Relaxed point defects in Ra3SeSnSi3 (C2/m)

Each is one defect in a periodic cell, named by the atoms that it adds and removes. Nearby atoms may have rearranged, and its site needn't be the most stable one. Unless it was free, the lattice is the bulk crystal's, which may come from another functional.

One Se vacancy (Ra24Se7Si24Sn8), relaxed in r2SCAN+rVV10:
63
Lattice="12.9103 0 -0.2004 13.1132 0 -13.3732 -6.7595 12.7868 19.8595" pbc="T T T"
Si 19.654 1.23 -11.074
Si 11.808 0.012 -10.93
Sn 14.554 0.034 -10.891
Si 20.773 0.005 -9.344
Si 12.914 1.238 -9.196
Ra 15.291 0 -6.893
Ra 19.47 2.35 -6.885
Se 16.239 3.197 -6.837
Ra 13.009 4.043 -6.789
Ra 10.735 -0.001 -6.679
Se 9.784 3.197 -6.737
Si 19.565 5.156 -4.478
Si 13.113 1.236 -4.37
Si 5.233 0.012 -4.229
Sn 7.98 0.016 -4.164
Ra 16.169 2.994 -3.546
Ra 9.733 3.407 -3.445
Sn 17.925 6.36 -2.783
Si 20.67 6.381 -2.744
Si 14.217 0.022 -2.627
Si 12.824 5.163 -2.6
Si 6.323 1.24 -2.487
Ra 15.187 6.4 -0.314
Ra 8.735 -0.001 -0.208
Ra 12.899 2.345 -0.219
Se 9.683 3.197 -0.15
Ra 6.466 4.048 -0.082
Ra 10.63 6.394 -0.093
Si 13.042 5.154 2.186
Si 13.029 7.612 2.197
Si 5.148 6.371 2.326
Sn 7.898 6.395 2.403
Ra 16.084 9.38 3.043
Ra 9.633 2.986 3.144
Ra 9.635 9.8 3.143
Ra 3.196 3.399 3.246
Sn 11.385 6.378 3.864
Si 14.132 6.381 3.929
Si 6.253 5.158 4.07
Si 6.235 7.611 4.067
Se 16.03 9.588 6.336
Ra 8.631 6.394 6.378
Ra 12.804 8.747 6.378
Se 9.578 9.599 6.434
Ra 6.348 10.433 6.493
Ra 10.532 12.781 6.5
Ra 4.075 6.394 6.593
Si 12.908 11.559 8.786
Si 6.446 7.612 8.903
Si -1.408 6.389 9.044
Sn 1.334 6.4 9.088
Ra 9.521 9.383 9.73
Ra 3.085 9.797 9.829
Sn 11.272 12.78 10.471
Si 6.16 11.568 10.656
Si -0.302 7.621 10.773
Ra 6.258 8.748 13.066
Se 3.028 9.582 13.125
Se -3.424 9.592 13.223
Ra -0.198 10.433 13.181
Si 6.371 11.569 15.492
Sn 4.708 12.786 17.156
Si -0.423 11.568 17.362
